Relaxed crystal structures

Sr2InF7 (P21/c), relaxed in r2SCAN:
{"group": "P2_1/c", "cell": {"a": 5.46, "b": 12.288, "c": 8.302, "beta": 90.65}, "sites": [["Sr", "4e", 0.2366, 0.0622, 0.3244], ["Sr", "4e", 0.2359, 0.7211, 0.4457], ["In", "4e", 0.2795, 0.1251, 0.7874], ["F", "4e", 0.0126, 0.2448, 0.3065], ["F", "4e", 0.0139, 0.1043, 0.5899], ["F", "4e", 0.2003, 0.5419, 0.2879], ["F", "4e", 0.2079, 0.1414, 0.0348], ["F", "4e", 0.368, 0.5729, 0.6256], ["F", "4e", 0.4941, 0.1042, 0.5745], ["F", "4e", 0.4947, 0.229, 0.2981]]}

CsSb2F7 (C2/c), relaxed in r2SCAN:
{"group": "C2/c", "cell": {"a": 19.306, "b": 6.877, "c": 5.516, "beta": 90.44}, "sites": [["Cs", "4c", 0.25, 0.25, 0], ["Sb", "8f", 0.0814, 0.2324, 0.5332], ["F", "4e", 0, 0.9203, 0.25], ["F", "8f", 0.0814, 0.3799, 0.8369], ["F", "8f", 0.1316, 0.0198, 0.6961], ["F", "8f", 0.1777, 0.3317, 0.4955]]}

Rb2TeF7 (C2/c), relaxed in r2SCAN:
{"group": "C2/c", "cell": {"a": 14.412, "b": 6.815, "c": 9.241, "beta": 130.95}, "sites": [["Rb", "8f", 0.1743, 0.0338, 0.2527], ["Te", "4e", 0, 0.5611, 0.25], ["F", "4e", 0, 0.8558, 0.25], ["F", "8f", 0.0779, 0.3663, 0.0172], ["F", "8f", 0.1081, 0.3138, 0.4084], ["F", "8f", 0.1595, 0.3771, 0.8166]]}

Na2NbF7 (C2/c), relaxed in r2SCAN:
{"group": "C2/c", "cell": {"a": 12.255, "b": 6.227, "c": 8.457, "beta": 126.19}, "sites": [["Na", "8f", 0.1863, 0.0806, 0.2866], ["Nb", "4e", 0, 0.6207, 0.25], ["F", "4e", 0, 0.9432, 0.25], ["F", "8f", 0.0801, 0.3182, 0.0229], ["F", "8f", 0.1215, 0.3751, 0.3833], ["F", "8f", 0.1633, 0.2974, 0.7721]]}

Na2NbF7 (P-1), no spin, relaxed in r2SCAN:
{"group": "P-1", "cell": {"a": 6.779, "b": 6.925, "c": 8.458, "alpha": 120.01, "beta": 123.55, "gamma": 54.15}, "sites": [["Na", "2i", 0.1285, 0.2625, 0.3029], ["Na", "2i", 0.7265, 0.9208, 0.2271], ["Nb", "2i", 0.3745, 0.6173, 0.2462], ["F", "2i", 0.0591, 0.9442, 0.2462], ["F", "2i", 0.7686, 0.3724, 0.0198], ["F", "2i", 0.5766, 0.2484, 0.4744], ["F", "2i", 0.7543, 0.4608, 0.3757], ["F", "2i", 0.4626, 0.2657, 0.1055], ["F", "2i", 0.8834, 0.4387, 0.7638], ["F", "2i", 0.5097, 0.1518, 0.7123]]}

K2PaF7 (C2/c), relaxed in r2SCAN:
{"group": "C2/c", "cell": {"a": 13.697, "b": 6.71, "c": 8.14, "beta": 125.32}, "sites": [["K", "8f", 0.1758, 0.008, 0.2479], ["Pa", "4e", 0, 0.5243, 0.25], ["F", "4e", 0, 0.8516, 0.25], ["F", "8f", 0.0766, 0.3647, 0.068], ["F", "8f", 0.1142, 0.2768, 0.4342], ["F", "8f", 0.1783, 0.3828, 0.8539]]}
